Relaxed crystal structures

Ba6HfO8 (Fm-3m), relaxed in r2SCAN:
{"group": "Fm-3m", "cell": {"a": 10.761}, "sites": [["Ba", "24d", 0, 0.25, 0.25], ["Hf", "4a", 0, 0, 0], ["O", "8c", 0.25, 0.25, 0.25], ["O", "24e", 0.1992, 0, 0]]}

Ag3TeSe (R32), relaxed in r2SCAN:
{"group": "R32", "cell": {"a": 7.205, "c": 15.754}, "sites": [["Ag", "18f", 0.0256, 0.2572, 0.2467], ["Te", "6c", 0, 0, 0.0998], ["Se", "6c", 0, 0, 0.3782]]}

Mg3WN4 (Pmn21), relaxed in r2SCAN:
{"group": "Pmn2_1", "cell": {"a": 6.734, "b": 5.821, "c": 5.243}, "sites": [["Mg", "2a", 0, 0.1622, 0], ["Mg", "4b", 0.2477, 0.3312, 0.4994], ["W", "2a", 0, 0.8295, 0.4911], ["N", "2a", 0, 0.1361, 0.5978], ["N", "2a", 0, 0.8271, 0.1378], ["N", "4b", 0.2308, 0.6772, 0.5986]]}

Rb2K12Se7 (P-6), relaxed in r2SCAN:
{"group": "P-6", "cell": {"a": 13.103, "c": 5.029}, "sites": [["Rb", "1a", 0, 0, 0], ["Rb", "1d", "1/3", "2/3", 0.5], ["K", "3j", 0.097, 0.393, 0], ["K", "3j", 0.3881, 0.2171, 0], ["K", "3k", 0.0586, 0.7733, 0.5], ["K", "3k", 0.5447, 0.1132, 0.5], ["Se", "1e", "2/3", "1/3", 0], ["Se", "3j", 0.085, 0.6296, 0], ["Se", "3k", 0.2547, 0.0482, 0.5]]}

Rb2K12Se7 (R-3), relaxed in r2SCAN:
{"group": "R-3", "cell": {"a": 14.478, "c": 13.398}, "sites": [["Rb", "6c", 0, 0, 0.2536], ["K", "18f", 0.141, 0.4275, 0.2504], ["K", "18f", 0.1454, 0.4295, 0.7514], ["Se", "3a", 0, 0, 0], ["Se", "18f", 0.1388, 0.4237, 0.003]]}

MgHg2Te3 (Cc), relaxed in r2SCAN:
{"group": "Cc", "cell": {"a": 7.998, "b": 13.853, "c": 8.021, "beta": 109.57}, "sites": [["Mg", "4a", 0, 0.083, 0], ["Hg", "4a", 0.0016, 0.4172, 1.0019], ["Hg", "4a", 0.0031, 0.2487, 0.5035], ["Te", "4a", 0.3722, 0.0842, 0.1255], ["Te", "4a", 0.38, 0.252, 0.6269], ["Te", "4a", 0.3798, 0.4196, 0.1305]]}

MgHg2Te3 (Imm2), relaxed in r2SCAN:
{"group": "Imm2", "cell": {"a": 4.638, "b": 13.852, "c": 6.516}, "sites": [["Mg", "2a", 0, 0, 0], ["Hg", "4d", 0, 0.3334, 0.004], ["Te", "2b", 0, 0.5, 0.2614], ["Te", "4d", 0, 0.1644, 0.251]]}

HgTe (F-43m), relaxed in r2SCAN:
{"group": "F-43m", "cell": {"a": 6.573}, "sites": [["Hg", "4a", 0, 0, 0], ["Te", "4c", 0.25, 0.25, 0.25]]}
